Relaxed structures from a DFT study of an adlayer of WCp on W(110)

They can include metastable forms and reference structures, such as a clean host or a free molecule. Learned potentials proposed many of the starting structures, and made any amorphous part.

A slab (C15H15W67), relaxed in rev-vdW-DF2 with the first 32 atoms held:
97
Lattice="10.9878 0 0 -3.6626 10.3594 0 0 0 27.5" pbc="T T F"
W 0 0 6
W 2.747 0 6
W 5.494 0 6
W 8.241 0 6
W -0.916 2.59 6
W 1.831 2.59 6
W 4.578 2.59 6
W 7.325 2.59 6
W -1.831 5.18 6
W 0.916 5.18 6
W 3.663 5.18 6
W 6.41 5.18 6
W -2.747 7.769 6
W 0 7.769 6
W 2.747 7.769 6
W 5.494 7.769 6
W 0.916 1.295 8.243
W 3.663 1.295 8.243
W 6.41 1.295 8.243
W 9.156 1.295 8.243
W 0 3.885 8.243
W 2.747 3.885 8.243
W 5.494 3.885 8.243
W 8.241 3.885 8.243
W -0.916 6.475 8.243
W 1.831 6.475 8.243
W 4.578 6.475 8.243
W 7.325 6.475 8.243
W -1.831 9.064 8.243
W 0.916 9.064 8.243
W 3.663 9.064 8.243
W 6.41 9.064 8.243
W 2.737 0.008 10.492
W 5.482 0.008 10.495
W 1.825 2.596 10.499
W 4.568 2.596 10.493
W 7.319 2.563 10.476
W 10.053 2.578 10.483
W 0.919 5.204 10.482
W 3.662 5.19 10.489
W 6.429 5.165 10.493
W 9.15 5.184 10.496
W -2.729 7.757 10.495
W 0.02 7.783 10.479
W 2.757 7.783 10.469
W 5.511 7.757 10.483
W 4.569 10.346 10.47
W 7.316 10.356 10.489
W 6.396 1.292 12.647
W 5.468 3.87 12.637
W 4.59 6.456 12.611
W -1.824 9.093 12.642
W 0.908 9.081 12.644
W 3.67 9.059 12.615
W 6.432 9.057 12.613
W 0.899 1.3 12.736
W 3.639 1.313 12.671
W 9.142 1.286 12.71
W 8.229 3.824 12.731
W 0.005 3.887 12.666
W 2.736 3.9 12.736
W -0.878 6.505 12.738
W 1.827 6.495 12.709
W 7.36 6.457 12.767
H 6.587 7.09 14.64
W -0.69 2.62 14.803
W 0.927 5.022 14.806
W 9.146 5.152 14.786
C 7.29 6.468 15.283
H 5.335 10.193 15.327
H 3.934 5.431 15.445
H 2.434 7.683 15.436
H 6.173 4.527 15.5
H 0.698 0.042 15.62
C 6.963 5.189 15.848
C 9.527 0.613 15.87
C 2.979 5.565 15.945
C 2.178 6.743 15.919
H -2.151 7.988 15.876
C -0.045 0.719 16.036
C 8.374 7.019 16.051
C 8.922 1.686 16.581
H 7.854 1.891 16.613
C 2.309 4.589 16.73
C 1.009 6.491 16.696
C 0.214 1.848 16.866
H 2.678 3.586 16.921
C 7.876 4.931 16.892
H 0.222 7.213 16.882
C 8.743 6.059 17.025
H 1.191 2.172 17.207
C 9.953 2.439 17.203
C 1.096 5.161 17.204
H 7.882 4.044 17.515
H 9.817 3.306 17.838
H 0.374 4.673 17.848
H -1.465 6.168 17.773

A slab (C20H20W68), relaxed in rev-vdW-DF2 with the first 32 atoms held:
108
Lattice="10.9878 0 0 -3.6626 10.3594 0 0 0 27.5" pbc="T T F"
W 0 0 6
W 2.747 0 6
W 5.494 0 6
W 8.241 0 6
W -0.916 2.59 6
W 1.831 2.59 6
W 4.578 2.59 6
W 7.325 2.59 6
W -1.831 5.18 6
W 0.916 5.18 6
W 3.663 5.18 6
W 6.41 5.18 6
W -2.747 7.769 6
W 0 7.769 6
W 2.747 7.769 6
W 5.494 7.769 6
W 0.916 1.295 8.243
W 3.663 1.295 8.243
W 6.41 1.295 8.243
W 9.156 1.295 8.243
W 0 3.885 8.243
W 2.747 3.885 8.243
W 5.494 3.885 8.243
W 8.241 3.885 8.243
W -0.916 6.475 8.243
W 1.831 6.475 8.243
W 4.578 6.475 8.243
W 7.325 6.475 8.243
W -1.831 9.064 8.243
W 0.916 9.064 8.243
W 3.663 9.064 8.243
W 6.41 9.064 8.243
W 0.022 0.003 10.471
W 5.512 0.007 10.477
W 8.272 0.004 10.474
W 1.836 2.567 10.471
W 4.55 2.595 10.475
W 7.304 2.604 10.505
W 10.053 2.603 10.494
W 0.922 5.149 10.474
W 3.654 5.169 10.499
W 6.407 5.181 10.514
W 9.136 5.195 10.505
W -0.001 7.75 10.477
W 2.747 7.769 10.488
W 5.501 7.781 10.499
W 8.227 7.794 10.475
W -0.892 10.342 10.493
W 0.921 1.291 12.61
W 6.439 1.299 12.611
W 9.147 1.304 12.609
W -0.012 3.89 12.609
W -0.91 6.445 12.611
W 3.682 1.268 12.671
W 2.732 3.866 12.728
W 5.442 3.871 12.748
W 1.824 6.446 12.725
W 4.584 6.47 12.723
W 7.32 6.528 12.748
W -1.8 9.054 12.671
W 0.918 9.062 12.714
W 3.687 9.08 12.725
W 6.422 9.085 12.728
W 8.191 3.92 12.796
H 9.011 3.34 14.589
C -0.322 9.023 14.627
C 0.541 10.244 14.627
H 3.621 0.873 14.727
H -1.448 9.243 14.727
W 6.337 5.23 14.834
W 2.683 7.815 14.759
W 3.565 5.245 14.9
W 5.399 7.839 14.901
C 8.222 3.897 15.22
H 1.966 2.594 15.367
H -3.614 10.223 15.369
H 6.735 2.275 15.632
H -1.734 5.84 15.635
C 0.267 8.105 15.632
C 1.602 9.996 15.632
H 8.423 0.373 15.726
H 0.624 4.894 15.727
C 7.157 3.233 15.921
C 2.324 3.456 15.923
C 8.492 5.122 15.923
C 6.678 9.601 15.924
H 5.968 0.389 15.983
H -0.209 7.191 15.983
C 1.602 4.662 16.141
C 5.301 9.885 16.141
C 1.29 8.8 16.334
H 4.34 2.796 16.614
C 3.571 3.562 16.603
H 7.966 7.917 16.616
C 6.988 8.389 16.605
C 6.744 4.065 16.983
C 7.568 5.232 16.983
C 2.396 5.514 16.963
C 4.757 8.854 16.962
C 3.614 4.83 17.252
C 5.805 7.931 17.252
H 1.685 8.52 17.312
H 2.089 6.464 17.39
H 3.759 8.831 17.388
H 5.976 3.835 17.713
H 7.529 6.032 17.715
H 4.411 5.216 17.877
H 5.703 7.051 17.877

A slab (C20H20W68), relaxed in rev-vdW-DF2 with the first 32 atoms held:
108
Lattice="10.9878 0 0 -3.6626 10.3594 0 0 0 27.5" pbc="T T F"
W 0 0 6
W 2.747 0 6
W 5.494 0 6
W 8.241 0 6
W -0.916 2.59 6
W 1.831 2.59 6
W 4.578 2.59 6
W 7.325 2.59 6
W -1.831 5.18 6
W 0.916 5.18 6
W 3.663 5.18 6
W 6.41 5.18 6
W -2.747 7.769 6
W 0 7.769 6
W 2.747 7.769 6
W 5.494 7.769 6
W 0.916 1.295 8.243
W 3.663 1.295 8.243
W 6.41 1.295 8.243
W 9.156 1.295 8.243
W 0 3.885 8.243
W 2.747 3.885 8.243
W 5.494 3.885 8.243
W 8.241 3.885 8.243
W -0.916 6.475 8.243
W 1.831 6.475 8.243
W 4.578 6.475 8.243
W 7.325 6.475 8.243
W -1.831 9.064 8.243
W 0.916 9.064 8.243
W 3.663 9.064 8.243
W 6.41 9.064 8.243
W 2.725 0.017 10.483
W 10.972 0.006 10.487
W 1.822 2.604 10.499
W 4.582 2.583 10.5
W 7.306 2.57 10.503
W 10.07 2.574 10.496
W -1.826 5.185 10.485
W 0.92 5.204 10.481
W 3.673 5.169 10.515
W 6.418 5.158 10.525
W 5.513 7.75 10.485
W -2.73 7.77 10.468
W 0.022 7.777 10.47
W 2.765 7.764 10.471
W 1.816 10.346 10.458
W 4.559 10.351 10.475
W 3.655 1.341 12.614
W 3.673 9.04 12.599
W -1.848 9.071 12.603
W 0.9 9.081 12.575
W 6.408 9.053 12.608
W 6.413 1.304 12.698
W 8.284 3.844 12.711
W 0.032 3.889 12.706
W 2.756 3.898 12.689
W -0.896 6.522 12.688
W 1.826 6.482 12.724
W 4.573 6.48 12.652
W 0.882 1.294 12.786
W 9.13 1.262 12.755
W 7.382 6.467 12.772
W 5.526 3.876 12.874
H 1.756 0.641 14.539
C 5.802 5.741 14.461
H 4.857 6.326 14.729
W -0.753 2.556 14.845
W 8.998 5.11 14.796
H 2.864 9.744 14.837
W 0.568 5.329 14.867
W 7.247 2.497 14.977
C 7.021 6.495 14.997
H 6.976 7.593 15.041
C 0.995 1.187 15.214
C 5.813 4.378 15.185
H 4.475 1.062 15.366
H 1.339 8.315 15.354
C 6.561 0.24 15.515
H 4.832 4.11 15.604
H 6.787 9.943 15.554
C 5.463 1.094 15.822
H 2.169 3.004 15.783
C -0.108 0.529 15.876
C 1.177 7.402 15.917
C 1.322 2.356 15.989
H 3.222 6.498 16.03
C 6.956 4.482 16.177
C 7.542 5.821 16.186
C 2.168 6.449 16.286
H 8.574 0.019 16.382
C 7.644 0.565 16.367
H -1.003 7.537 16.4
C -0.07 6.982 16.466
C 5.88 1.94 16.877
C 10.516 1.324 16.996
C 0.396 2.434 17.069
C 1.536 5.432 17.054
H 7.748 6.352 17.121
C 7.229 1.629 17.214
H 6.86 4.06 17.174
C 0.152 5.767 17.182
H 5.264 2.708 17.337
H 2.039 4.579 17.501
H 9.733 1.111 17.715
H -0.6 5.221 17.745
H 0.355 3.198 17.838
H 7.824 2.123 17.977

A slab (C25H25W69), relaxed in rev-vdW-DF2 with the first 32 atoms held:
119
Lattice="10.9878 0 0 -3.6626 10.3594 0 0 0 27.5" pbc="T T F"
W 0 0 6
W 2.747 0 6
W 5.494 0 6
W 8.241 0 6
W -0.916 2.59 6
W 1.831 2.59 6
W 4.578 2.59 6
W 7.325 2.59 6
W -1.831 5.18 6
W 0.916 5.18 6
W 3.663 5.18 6
W 6.41 5.18 6
W -2.747 7.769 6
W 0 7.769 6
W 2.747 7.769 6
W 5.494 7.769 6
W 0.916 1.295 8.243
W 3.663 1.295 8.243
W 6.41 1.295 8.243
W 9.156 1.295 8.243
W 0 3.885 8.243
W 2.747 3.885 8.243
W 5.494 3.885 8.243
W 8.241 3.885 8.243
W -0.916 6.475 8.243
W 1.831 6.475 8.243
W 4.578 6.475 8.243
W 7.325 6.475 8.243
W -1.831 9.064 8.243
W 0.916 9.064 8.243
W 3.663 9.064 8.243
W 6.41 9.064 8.243
W -0.917 2.612 10.45
W -0.902 10.356 10.419
W 0.006 0.022 10.486
W 8.24 0.011 10.505
W 1.833 2.571 10.474
W 4.578 2.579 10.504
W 7.311 2.595 10.5
W 0.905 5.176 10.489
W 3.648 5.169 10.499
W 6.388 5.19 10.483
W 9.138 5.196 10.485
W 0.014 7.755 10.495
W 2.759 7.756 10.507
W 5.499 7.796 10.494
W 8.235 7.769 10.481
W 1.852 10.349 10.505
W 0.904 1.319 12.6
W 3.656 1.256 12.648
W -0.034 3.888 12.612
W 8.26 3.883 12.636
W -1.826 9.075 12.647
W 0.91 9.059 12.63
W 9.146 1.317 12.682
W 2.694 3.852 12.697
W -0.976 6.468 12.746
W 4.603 6.495 12.715
W 7.317 6.475 12.738
W 6.398 1.275 12.804
W 5.506 3.899 12.751
W 1.82 6.434 12.816
W 3.641 9.057 12.795
W 6.45 9.124 12.758
C 7.03 4.689 14.428
C 2.078 8.188 14.444
H 7.92 4.025 14.705
H 1.199 8.858 14.724
W 4.225 2.548 14.847
W 3.671 5.232 14.79
W 5.503 7.826 14.835
W -2.508 7.863 14.755
W 8.407 0.147 14.898
C 1.893 6.776 15.042
C 5.748 4.157 15.106
C 7.243 6.048 15.119
H 2.472 0.111 15.211
H 0.853 6.454 15.177
C 3.341 8.729 15.159
H 9.829 2.846 15.403
H 5.974 3.031 15.422
H 8.312 6.006 15.531
H 3.056 9.801 15.546
H 1.326 2.527 15.682
H 0.254 0.553 15.762
C 2.895 0.913 15.811
C 9.5 1.965 15.946
C 2.277 2.178 16.073
H -0.181 8.582 16.055
C 10.259 0.774 16.16
C 5.363 5.065 16.215
C 6.224 6.235 16.176
C 2.785 6.609 16.215
C 3.719 7.746 16.201
H 4.845 0.059 16.541
C 4.141 0.886 16.509
C -1.044 8.097 16.51
C 8.241 1.798 16.6
H -0.377 5.935 16.613
H 7.444 2.534 16.657
C 3.128 2.918 16.943
C -1.038 6.724 16.967
C 5.832 10.251 16.982
H 6.568 6.685 17.114
C 8.246 0.523 17.241
C 4.278 2.123 17.203
H 5.092 4.635 17.184
H 2.365 6.263 17.169
H 4.114 8.104 17.159
C -2.05 8.78 17.286
H -2.227 9.851 17.296
H 2.917 3.903 17.352
H 6.177 9.294 17.365
H 7.422 0.1 17.814
H 5.133 2.416 17.811
C -2.003 6.589 17.972
C -2.626 7.848 18.162
H 8.734 5.665 18.493
H 7.573 8.062 18.884

A slab (C25H25W69), relaxed in rev-vdW-DF2 with the first 32 atoms held:
119
Lattice="10.9878 0 0 -3.6626 10.3594 0 0 0 27.5" pbc="T T F"
W 0 0 6
W 2.747 0 6
W 5.494 0 6
W 8.241 0 6
W -0.916 2.59 6
W 1.831 2.59 6
W 4.578 2.59 6
W 7.325 2.59 6
W -1.831 5.18 6
W 0.916 5.18 6
W 3.663 5.18 6
W 6.41 5.18 6
W -2.747 7.769 6
W 0 7.769 6
W 2.747 7.769 6
W 5.494 7.769 6
W 0.916 1.295 8.243
W 3.663 1.295 8.243
W 6.41 1.295 8.243
W 9.156 1.295 8.243
W 0 3.885 8.243
W 2.747 3.885 8.243
W 5.494 3.885 8.243
W 8.241 3.885 8.243
W -0.916 6.475 8.243
W 1.831 6.475 8.243
W 4.578 6.475 8.243
W 7.325 6.475 8.243
W -1.831 9.064 8.243
W 0.916 9.064 8.243
W 3.663 9.064 8.243
W 6.41 9.064 8.243
W 1.844 2.594 10.402
W 3.674 5.191 10.449
W 7.316 10.355 10.445
W 5.502 0 10.501
W 8.249 -0.001 10.475
W 4.576 2.574 10.46
W 7.314 2.589 10.505
W 10.06 2.611 10.502
W 0.883 5.175 10.475
W 6.428 5.176 10.512
W 9.136 5.18 10.505
W -2.731 7.782 10.503
W 0.004 7.769 10.519
W 2.737 7.784 10.516
W 5.503 7.775 10.505
W -0.893 10.347 10.509
W 0.908 1.29 12.565
W 9.103 1.307 12.639
W 2.747 3.89 12.568
W 3.674 1.325 12.72
W 6.384 1.279 12.651
W 0.014 3.914 12.681
W 5.458 3.856 12.721
W 1.873 6.421 12.731
W 4.566 6.445 12.709
W -0.876 6.476 12.74
W 6.37 9.013 12.716
W -1.853 9.123 12.663
W 3.675 9.071 12.734
W 8.217 3.919 12.837
W 7.302 6.47 12.769
W 0.936 9.066 12.854
C 0.675 0.159 14.442
C -0.359 1.297 14.362
H 9.546 0.834 14.456
C -0.595 8.284 14.486
H 9.088 3.777 14.591
H 7.442 9.53 14.589
W 2.068 2.733 14.713
W 6.371 5.1 14.781
W 2.711 7.629 14.768
H -1.517 8.84 14.773
H -1.688 6.396 14.998
C -0.705 6.883 14.988
W 5.328 7.706 14.971
W 3.688 4.979 15.054
C 0.667 8.841 15.175
C 8.109 3.75 15.292
H 7.618 1.556 15.371
C -0.026 2.228 15.495
H 0.692 9.9 15.45
C 1.583 0.563 15.568
C 7.791 2.479 15.927
H -0.724 2.963 15.886
C 0.24 6.681 16.006
H -1.323 10.27 16.001
H 9.728 0.333 16.103
C 1.031 7.841 16.21
C 0.935 1.575 16.321
H 3.426 2.04 16.287
C 8.152 4.709 16.41
H 8.57 5.713 16.389
C 5.856 9.678 16.394
C 3.467 3.127 16.503
H 7.888 8.73 16.537
H 0.281 5.781 16.618
C 6.812 8.666 16.675
H 3.653 9.778 16.722
H 5.679 3.256 16.766
C 4.715 3.758 16.796
C 2.399 4.065 16.828
C 4.579 9.206 16.773
H 1.335 3.883 16.954
C 6.129 7.565 17.242
H 1.469 8.11 17.178
H 1.188 1.852 17.346
C 7.725 2.64 17.311
C 3.032 5.262 17.296
C 4.743 7.909 17.318
C 4.431 5.018 17.367
C 7.935 4.003 17.616
H 6.623 6.678 17.624
H 2.49 6.1 17.722
H 5.173 5.645 17.829
H 3.957 7.347 17.796
H 7.491 1.857 18.033
H 7.928 4.446 18.612

A slab (C25H25W69), relaxed in rev-vdW-DF2 with the first 32 atoms held:
119
Lattice="10.9878 0 0 -3.6626 10.3594 0 0 0 27.5" pbc="T T F"
W 0 0 6
W 2.747 0 6
W 5.494 0 6
W 8.241 0 6
W -0.916 2.59 6
W 1.831 2.59 6
W 4.578 2.59 6
W 7.325 2.59 6
W -1.831 5.18 6
W 0.916 5.18 6
W 3.663 5.18 6
W 6.41 5.18 6
W -2.747 7.769 6
W 0 7.769 6
W 2.747 7.769 6
W 5.494 7.769 6
W 0.916 1.295 8.243
W 3.663 1.295 8.243
W 6.41 1.295 8.243
W 9.156 1.295 8.243
W 0 3.885 8.243
W 2.747 3.885 8.243
W 5.494 3.885 8.243
W 8.241 3.885 8.243
W -0.916 6.475 8.243
W 1.831 6.475 8.243
W 4.578 6.475 8.243
W 7.325 6.475 8.243
W -1.831 9.064 8.243
W 0.916 9.064 8.243
W 3.663 9.064 8.243
W 6.41 9.064 8.243
W 7.329 2.611 10.442
W 10.057 2.605 10.446
W 10.984 0.005 10.494
W 1.821 2.589 10.48
W 4.566 2.577 10.473
W -1.819 5.199 10.476
W 0.924 5.18 10.513
W 3.669 5.177 10.523
W 6.429 5.187 10.469
W 0.021 7.772 10.477
W 2.742 7.779 10.508
W 5.485 7.769 10.516
W 8.231 7.774 10.486
W -0.892 10.35 10.491
W 1.836 10.334 10.468
W 4.584 10.353 10.503
W 0.931 1.252 12.625
W 6.425 1.308 12.618
W -1.848 9.064 12.622
W 3.67 1.25 12.66
W 9.162 1.33 12.702
W -0.002 3.797 12.713
W 2.699 3.841 12.746
W 5.494 3.904 12.677
W 8.25 3.913 12.674
W 1.813 6.431 12.748
W 4.547 6.444 12.715
W -0.901 6.488 12.715
W 7.35 6.56 12.723
W 0.937 9.074 12.785
W 3.646 9.061 12.783
W 6.316 9.096 12.761
C 4.274 3.61 14.481
H 6.915 8.995 14.527
C 7.106 7.812 14.565
H 0.364 8.01 14.643
H -1.775 8.581 14.563
H 3.143 3.813 14.68
C 5.071 4.863 14.672
C -2.388 7.588 14.659
W 5.53 0.31 14.846
W 7.171 2.706 14.786
W 0.797 5.032 14.815
W -1.774 5.248 14.757
H 4.431 5.803 14.812
W 8.269 0.276 14.901
H -0.217 1.889 15.252
C 0.742 8.832 15.308
C 4.862 2.576 15.432
H -1.013 10.213 15.665
C 6.045 4.546 15.766
H 2.744 7.97 15.809
C 10.065 1.368 15.895
H 4.12 1.885 15.859
C 6.559 7.476 15.888
C -2.151 7.03 16.035
C -0.029 9.865 15.973
H 5.495 7.537 16.114
C 1.972 8.691 16.053
H 8.598 3.039 16.318
H 6.599 5.303 16.293
H 7.345 9.743 16.302
C 10.171 0.062 16.429
C 8.826 1.926 16.377
C 5.733 3.295 16.363
H -1.237 7.3 16.564
H 3.007 3.494 16.676
H 3.087 6.174 16.745
C 7.559 7.104 16.731
C 2.147 4.149 16.757
C 2.189 5.568 16.815
C 0.812 3.729 16.934
H 0.477 2.702 17.002
C 0.862 6.029 17.015
C -0.004 4.891 17.077
H 0.569 7.064 17.144
C 0.71 10.29 17.113
C 1.923 9.573 17.162
C 5.362 10.161 17.237
C 8.223 0.965 17.256
H 5.959 2.992 17.389
H -1.059 4.906 17.363
H 4.072 0.714 17.81
H 7.307 1.13 17.809
H 7.433 6.793 17.772
H 5.159 9.229 17.76
H 2.687 9.671 17.924

A slab (C30H30W70), relaxed in rev-vdW-DF2 with the first 32 atoms held:
130
Lattice="10.9878 0 0 -3.6626 10.3594 0 0 0 27.5" pbc="T T F"
W 0 0 6
W 2.747 0 6
W 5.494 0 6
W 8.241 0 6
W -0.916 2.59 6
W 1.831 2.59 6
W 4.578 2.59 6
W 7.325 2.59 6
W -1.831 5.18 6
W 0.916 5.18 6
W 3.663 5.18 6
W 6.41 5.18 6
W -2.747 7.769 6
W 0 7.769 6
W 2.747 7.769 6
W 5.494 7.769 6
W 0.916 1.295 8.243
W 3.663 1.295 8.243
W 6.41 1.295 8.243
W 9.156 1.295 8.243
W 0 3.885 8.243
W 2.747 3.885 8.243
W 5.494 3.885 8.243
W 8.241 3.885 8.243
W -0.916 6.475 8.243
W 1.831 6.475 8.243
W 4.578 6.475 8.243
W 7.325 6.475 8.243
W -1.831 9.064 8.243
W 0.916 9.064 8.243
W 3.663 9.064 8.243
W 6.41 9.064 8.243
W 10.983 0.009 10.448
W 9.119 5.156 10.441
W 5.513 0.006 10.497
W 8.252 0.009 10.476
W -0.904 2.593 10.487
W 1.858 2.587 10.456
W 4.574 2.597 10.5
W 7.325 2.591 10.508
W 0.913 5.161 10.489
W 3.652 5.191 10.502
W 6.393 5.193 10.489
W -2.743 7.794 10.474
W 0.014 7.773 10.481
W 2.742 7.769 10.537
W 5.489 7.775 10.501
W -0.897 10.355 10.504
W -0.961 6.396 12.532
W 0.919 1.262 12.641
W -1.833 9.132 12.641
W 3.7 1.307 12.748
W 6.403 1.312 12.71
W 9.098 1.342 12.665
W -0.006 3.85 12.654
W 2.717 3.889 12.744
W 8.218 3.898 12.707
W 4.582 6.449 12.743
W 7.32 6.486 12.715
W 6.398 9.023 12.704
W 3.705 9.1 12.738
W 5.508 3.881 12.758
W 1.798 6.404 12.788
W 0.949 9.111 12.807
C -0.435 8.316 14.342
C 10.541 1.215 14.434
C -0.137 6.848 14.419
C 0.538 0.037 14.492
H 9.403 0.815 14.451
H -1.048 6.157 14.464
H 7.199 9.405 14.619
H -1.446 8.612 14.714
W 2.871 7.761 14.82
W 6.507 5.328 14.948
W 5.452 7.748 14.93
W 2.032 2.516 14.966
W 4.572 2.587 14.957
W 3.805 5.126 15.014
C 0.669 8.897 15.183
H 5.765 0.475 15.315
H -1.406 4.846 15.534
C 0.757 6.61 15.515
H 0.544 9.919 15.513
H -2.32 7.459 15.558
C 1.393 0.358 15.679
C -0.209 2.021 15.655
H 0.838 5.609 15.911
H 5.45 10.322 15.854
H 7.782 1.904 15.975
H -0.896 2.792 15.995
C 8.717 5.26 16.046
C 8.224 6.592 16.022
C 1.098 7.848 16.127
H -1.529 10.038 16.1
C 5.736 1.073 16.247
H 3.152 9.379 16.268
C 0.734 1.348 16.465
C 5.314 9.493 16.54
C 4.03 8.789 16.641
C 7.018 1.586 16.681
C 7.03 6.626 16.812
C 7.889 4.502 16.897
C 3.088 2.854 16.99
C 4.313 3.713 17.003
C 1.979 3.833 16.982
H 8.031 3.466 17.155
C 2.517 5.135 17.237
H 6.537 7.537 17.163
H 1.324 8.028 17.18
H 0.969 3.613 17.328
C 3.908 5.081 17.3
H 5.272 3.325 17.354
C 6.857 5.324 17.38
H 4.109 0.11 17.521
C 5.084 0.592 17.464
H 0.95 1.568 17.51
H 1.934 6 17.532
H 3.068 1.979 17.642
H 4.516 5.899 17.666
C 5.947 9.425 17.805
C 3.974 8.294 18
C 7.086 1.521 18.059
H 6.139 5.038 18.135
H 6.905 9.879 18.054
H 3.146 7.739 18.436
C 5.878 0.915 18.542
H 7.924 1.829 18.686
C 5.133 8.669 18.676
H 5.638 0.737 19.59
H 5.379 8.406 19.705

A slab (C30H30W70), relaxed in rev-vdW-DF2 with the first 32 atoms held:
130
Lattice="10.9878 0 0 -3.6626 10.3594 0 0 0 27.5" pbc="T T F"
W 0 0 6
W 2.747 0 6
W 5.494 0 6
W 8.241 0 6
W -0.916 2.59 6
W 1.831 2.59 6
W 4.578 2.59 6
W 7.325 2.59 6
W -1.831 5.18 6
W 0.916 5.18 6
W 3.663 5.18 6
W 6.41 5.18 6
W -2.747 7.769 6
W 0 7.769 6
W 2.747 7.769 6
W 5.494 7.769 6
W 0.916 1.295 8.243
W 3.663 1.295 8.243
W 6.41 1.295 8.243
W 9.156 1.295 8.243
W 0 3.885 8.243
W 2.747 3.885 8.243
W 5.494 3.885 8.243
W 8.241 3.885 8.243
W -0.916 6.475 8.243
W 1.831 6.475 8.243
W 4.578 6.475 8.243
W 7.325 6.475 8.243
W -1.831 9.064 8.243
W 0.916 9.064 8.243
W 3.663 9.064 8.243
W 6.41 9.064 8.243
W 10.982 0.012 10.441
W 9.13 5.149 10.447
W 2.769 0.004 10.481
W 5.512 0.01 10.497
W 8.248 0.011 10.464
W -0.901 2.588 10.492
W 1.848 2.574 10.479
W 4.574 2.604 10.502
W 7.325 2.591 10.513
W 0.911 5.157 10.494
W 3.653 5.191 10.508
W 6.397 5.189 10.493
W -2.742 7.776 10.454
W 0.019 7.764 10.479
W 2.742 7.768 10.533
W 5.494 7.777 10.502
W -0.923 6.371 12.562
W -1.818 9.072 12.561
W 0.936 1.232 12.673
W 3.693 1.32 12.749
W 6.406 1.328 12.714
W 9.121 1.322 12.671
W 0.009 3.843 12.68
W 2.729 3.921 12.74
W 8.212 3.911 12.711
W 4.584 6.45 12.745
W 7.337 6.49 12.716
W 6.397 9.001 12.661
W 3.701 9.11 12.731
W 5.516 3.895 12.772
W 1.808 6.425 12.797
W 0.976 9.127 12.776
C -0.484 8.456 14.326
H 9.297 1.047 14.54
C 10.437 1.491 14.509
H -1.162 6.383 14.49
C -0.197 7 14.47
H -1.521 8.768 14.654
H -3.193 9.847 14.653
W 2.856 7.813 14.821
C 0.529 0.552 14.926
W 2.026 2.459 14.938
W 4.543 2.61 14.943
W 5.472 7.766 14.906
W 3.814 5.178 15.032
W 6.555 5.363 14.969
C 0.594 9.078 15.145
H 5.744 0.524 15.371
H 0.459 10.115 15.421
C -0.425 2.549 15.54
H -1.319 5.186 15.547
H -1.082 3.408 15.553
C 0.663 6.821 15.609
H 5.666 10.188 15.716
H -2.485 7.664 15.818
H 7.789 1.879 16.077
C 8.766 5.444 16.078
H 0.724 5.869 16.105
C 1.041 8.082 16.123
C 1.035 0.907 16.239
C 8.146 6.715 16.202
H 3.24 9.538 16.154
C 5.705 1.137 16.288
C 5.405 9.463 16.486
C 0.325 2.074 16.635
C 4.049 8.899 16.593
C 2.09 4.275 16.71
C 6.975 1.642 16.758
H 1.009 4.224 16.757
C 8.038 4.505 16.829
H 1.626 0.252 16.878
C 3.002 3.109 16.913
H 8.305 3.471 16.971
C 4.313 3.821 17
C 6.979 6.532 17.008
C 2.729 5.487 17.121
H 1.304 8.324 17.154
H 5.219 3.309 17.33
C 4.083 5.214 17.327
C 6.942 5.162 17.408
H 2.233 6.402 17.413
H 6.362 7.325 17.425
H 3.973 0.314 17.51
C 4.97 0.751 17.487
H 0.413 2.549 17.61
H 2.807 2.356 17.69
H 4.761 5.926 17.773
C 5.992 9.431 17.771
C 3.912 8.522 17.982
H 6.987 9.795 18.02
C 6.967 1.663 18.139
H 6.27 4.712 18.123
H 3.016 8.108 18.44
C 5.714 1.124 18.589
C 5.084 8.83 18.668
H 7.778 1.995 18.789
H 5.405 1.03 19.63
H 5.272 8.635 19.723
